Relaxed point defects in CrTi4N5 (C2/m)

Each is one defect in a periodic cell, named by the atoms that it adds and removes. Nearby atoms may have rearranged, and its site needn't be the most stable one. Unless it was free, the lattice is the bulk crystal's, which may come from another functional.

One interstitial H atom (Cr6HN30Ti24), relaxed in r2SCAN with the lattice free:
61
Lattice="-2.7013 -8.9747 -12.7978 7.6335 13.4621 12.8028 15.2671 17.9494 25.6055" pbc="T T T"
Ti -0.918 -5.983 -8.949
Ti 0.883 -2.993 -5.096
N 1.792 -0.003 -3.199
Ti 0.461 -1.496 -2.549
Ti 2.693 0.007 -1.294
N 3.69 2.991 0.636
Ti 2.194 1.349 1.401
N 5.782 1.513 1.92
N 5.782 4.469 1.92
Ti 4.514 2.991 2.612
N 3.136 4.485 3.228
Ti 6.741 4.488 3.878
N 5.388 5.979 4.517
Ti 4.021 4.501 5.103
N 7.591 4.482 5.802
N 7.594 7.479 5.788
Cr 6.278 5.984 6.404
N 4.962 7.479 7.023
Ti 8.529 7.479 7.718
N 7.166 5.982 8.295
N 7.166 8.975 8.295
Ti 5.817 7.479 8.95
N 9.396 7.479 9.549
N 9.425 10.473 9.603
Ti 8.087 8.978 10.247
N 6.748 10.469 10.901
Ti 10.326 10.463 11.509
N 8.975 8.962 12.193
N 8.949 11.966 12.188
Cr 7.648 10.444 12.779
N 11.252 10.473 13.429
N 11.252 13.459 13.429
Ti 9.87 11.966 14.107
N 13.479 11.966 14.707
Ti 12.089 13.452 15.375
N 10.765 11.966 16.026
N 10.77 14.96 16.031
Ti 14.374 14.956 16.681
N 13.021 13.465 17.32
N 13.015 16.453 17.341
Ti 11.655 14.944 17.906
N 15.224 14.963 18.605
Cr 13.905 16.453 19.222
N 12.591 14.95 19.821
N 12.591 17.956 19.821
Ti 16.15 17.951 20.51
N 14.806 16.453 21.103
Ti 13.454 17.952 21.742
Ti 15.72 19.441 23.049
N 14.382 17.951 23.704
N 14.379 20.941 23.709
Ti 17.937 20.941 24.113
N 16.609 19.457 24.996
Cr 15.282 17.976 25.582
Cr 15.281 20.941 25.612
H 17.944 20.941 26.031
Ti 17.461 22.583 27.006
Ti 19.722 23.942 28.177
Ti 19.312 25.428 30.723
Cr 21.545 26.922 32.009
Ti 21.088 28.416 34.545
